Relaxed structures: P-6m2 WC(11-20) on Fm-3m Co(111)

3 cells of WC(11-20) on 8 of Co(111), with [1-100] along [10-1]; the film is strained by +0.9% and −1.6% in the plane and +0.2% along its normal. The learned potential PET-MAD placed the film on the substrate, for up to three pairs of terminations. DFT then relaxed up to 6 Å on each side of the interface, with the rest of the substrate held and the rest of the film rigid, and the same atoms of each slab alone.

The strained slab of P-6m2 WC(11-20) alone (24 C and 24 W atoms), relaxed in r2SCAN+rVV10:
48
Lattice="4.953 0 0 0 8.5788 0 0 0 23.04" pbc="T T F"
W 1.514 0.717 6.529
W 1.514 3.576 6.529
W 1.514 6.436 6.529
C 0.066 2.147 6.569
C 0.066 5.006 6.569
C 0.066 7.866 6.569
W 4.075 0.717 7.873
C 2.432 2.147 7.881
W 4.075 3.576 7.873
C 2.432 5.006 7.881
W 4.075 6.436 7.873
C 2.432 7.866 7.881
C 4.893 2.147 9.346
C 4.893 5.006 9.346
C 4.893 7.866 9.346
W 1.599 0.717 9.351
W 1.599 3.576 9.351
W 1.599 6.436 9.351
W 4.068 0.717 10.793
C 2.416 2.147 10.804
W 4.068 3.576 10.793
C 2.416 5.006 10.804
W 4.068 6.436 10.793
C 2.416 7.866 10.804
W 1.593 0.717 12.255
C 4.888 2.146 12.251
W 1.593 3.577 12.255
C 4.888 5.006 12.251
W 1.593 6.436 12.255
C 4.888 7.865 12.251
W 4.077 0.716 13.7
C 2.414 2.145 13.702
W 4.077 3.576 13.7
C 2.414 5.004 13.702
W 4.077 6.436 13.7
C 2.414 7.864 13.702
W 1.6 0.717 15.204
C 4.903 2.144 15.173
W 1.6 3.577 15.204
C 4.903 5.004 15.173
W 1.6 6.436 15.204
C 4.903 7.863 15.173
W 3.983 0.715 16.512
C 2.534 2.143 16.477
W 3.983 3.575 16.512
C 2.534 5.003 16.477
W 3.983 6.434 16.512
C 2.534 7.862 16.477
